Relaxed surfaces of TaN (P-62m)

Miller indices refer to the conventional cell with roughly a = 5.2 Å, c = 2.9 Å. A slab's termination, or an adsorbate's site, needn't be the most stable one. Unless it was free, the lattice is the bulk crystal's, which may come from another functional.

A (10-11) slab with N2 beyond the crystal's formula (14 N and 12 Ta atoms), relaxed in PBEsol:
26
Lattice="5.1801 0 0 2.5901 5.3389 0 0 0 25.1476" pbc="T T F"
N 7.101 5.077 7.761
N 4.286 3.17 8.071
Ta 5.304 4.869 8.546
Ta 5.095 1.54 8.85
N 1.961 1.524 8.867
Ta 2.604 3.582 9.251
N 4.094 0.134 10.031
N 4.102 4.612 10.382
Ta 2.51 1.1 10.956
N 1.989 3.138 11.319
Ta 5.135 3.14 11.349
Ta 2.534 5.176 11.78
N 4.105 1.654 12.308
N 1.515 0.854 12.84
Ta 2.534 2.671 13.368
Ta 5.135 4.707 13.799
N 7.169 4.709 13.829
Ta 5.1 1.408 14.191
N 4.102 3.235 14.765
N 1.504 2.374 15.116
Ta 2.604 4.265 15.897
Ta 2.505 0.967 16.298
N 4.551 0.983 16.281
Ta 5.304 2.978 16.602
N 4.286 4.676 17.077
N 1.92 2.769 17.386

A (10-11) slab with N2 beyond the crystal's formula (26 N and 24 Ta atoms), relaxed in PBEsol:
50
Lattice="5.1801 0 0 0 10.6777 0 0 0 27.061" pbc="T T F"
N 4.441 10.429 8.709
N 4.086 3.112 9.023
N 1.647 8.544 9.032
Ta 2.652 10.24 9.518
Ta 5.02 4.759 9.574
N 1.871 1.488 9.836
Ta 5.016 1.525 9.789
N 4.515 6.912 9.839
Ta 2.496 7.007 9.914
Ta 2.449 3.515 10.245
Ta 5.147 8.952 10.212
N 1.474 5.449 10.814
N 4.039 0.142 10.997
N 4.04 4.6 11.357
N 1.456 9.955 11.361
Ta 2.449 1.094 11.942
Ta 5.068 6.445 11.874
N 1.911 3.132 12.317
Ta 5.061 3.136 12.322
Ta 2.503 8.469 12.296
N 4.54 8.484 12.27
Ta 2.463 5.168 12.691
Ta 5.069 10.52 12.758
N 1.459 6.989 13.235
N 4.044 1.663 13.299
N 1.459 0.857 13.826
N 4.044 6.183 13.762
Ta 5.069 8.004 14.303
Ta 2.463 2.679 14.37
N 1.911 4.714 14.744
Ta 5.061 4.711 14.739
N 4.54 10.04 14.791
Ta 2.503 10.056 14.765
Ta 2.449 6.752 15.119
Ta 5.068 1.401 15.187
N 4.04 3.247 15.704
N 1.456 8.569 15.7
N 4.039 7.704 16.064
N 1.474 2.398 16.247
Ta 2.449 4.331 16.816
Ta 5.147 9.573 16.848
Ta 2.496 0.84 17.146
N 4.515 0.935 17.222
N 1.871 6.359 17.225
Ta 5.016 6.321 17.272
Ta 5.02 3.087 17.487
Ta 2.652 8.284 17.543
N 4.086 4.734 18.038
N 1.647 9.98 18.028
N 4.441 8.095 18.352

A (10-11) slab (15 N and 15 Ta atoms), relaxed in PBEsol:
30
Lattice="5.1801 0 0 2.5901 5.3389 0 0 0 26.5421" pbc="T T F"
N 4.197 3.147 7.554
Ta 5.143 4.785 8.113
N 2.005 1.525 8.382
Ta 5.178 1.665 8.438
Ta 2.568 3.539 8.774
N 4.18 0.121 9.364
N 4.162 4.611 9.901
Ta 2.59 1.099 10.426
N 2.047 3.141 10.837
Ta 5.195 3.136 10.844
Ta 2.591 5.177 11.23
N 4.167 1.655 11.797
N 1.574 0.843 12.317
Ta 2.593 2.666 12.863
Ta 5.187 4.708 13.271
N 7.218 4.708 13.271
Ta 5.184 1.411 13.679
N 4.164 3.234 14.225
N 1.577 2.422 14.745
Ta 2.591 4.239 15.312
Ta 2.605 0.941 15.698
N 4.637 0.936 15.705
Ta 5.18 2.978 16.116
N 4.162 4.804 16.642
N 6.77 3.956 17.179
Ta 5.158 0.538 17.768
Ta 2.588 2.412 18.104
N 4.595 2.552 18.16
Ta 5.143 4.631 18.429
N 1.607 0.93 18.988
